Relaxed structures from a DFT study of the aqueous cleavage of the Ta-O bond of TaO(OH)2-OTaO(OH)2 (a cluster model of Ta2O5) by water; 3 further explicit waters, hydrolysis

They can include metastable forms and fragments. Learned potentials proposed many of the starting structures.

The reactants' complex (12 H, 11 O and 2 Ta atoms, singlet), relaxed in B3LYP-D4 in a continuum of water:
25
pbc="F F F"
O -2.885 0.111 -2.014
Ta -1.746 -0.724 -0.941
O -0.495 -1.918 -1.993
O -2.81 -2.301 -0.434
O -0.155 0.489 -0.914
Ta 1.579 0.802 -0.207
O 2.419 1.638 -1.725
O 1.167 2.368 0.8
O 3.237 0.31 0.684
O -1.368 2.52 1.649
O 1.854 -1.24 -1.089
O -1.905 -0.074 0.992
O 0.696 -0.38 1.53
H -0.772 -2.831 -2.155
H -2.473 -2.963 0.189
H 0.237 2.522 1.133
H 3.555 -0.544 1.01
H -1.923 3.11 1.118
H -1.645 1.602 1.395
H 1.01 -1.653 -1.458
H 2.357 -1.923 -0.62
H 1.922 2.041 -2.454
H -2.604 -0.481 1.525
H 1.045 -0.178 2.412
H -0.297 -0.302 1.568

The products' complex (12 H, 11 O and 2 Ta atoms, singlet), relaxed in B3LYP-D4 in a continuum of water:
25
pbc="F F F"
O 2.18 0.305 -0.503
Ta 1.325 0.927 -1.948
O -0.301 1.987 -1.351
O -0.04 -0.549 -2.123
O 2.243 2.637 -2.252
Ta -1.176 -0.641 1.938
O -1.143 0.296 3.628
O -1.304 0.84 0.784
O -3.035 -1.166 1.941
O -0.836 -1.707 0.029
O -0.547 -2.322 2.671
O 2.163 0.256 -3.623
O 1.018 -0.23 1.756
H -0.145 2.931 -1.197
H -0.738 -0.504 -2.793
H -0.934 1.292 -0.034
H -3.728 -0.639 1.517
H -0.426 -2.585 0.05
H -0.535 -1.242 -0.827
H 1.983 3.273 -2.935
H 0.161 -2.926 2.411
H -1.177 1.262 3.697
H 1.928 -0.637 -3.916
H 1.456 -0.01 0.867
H 1.608 -0.849 2.213
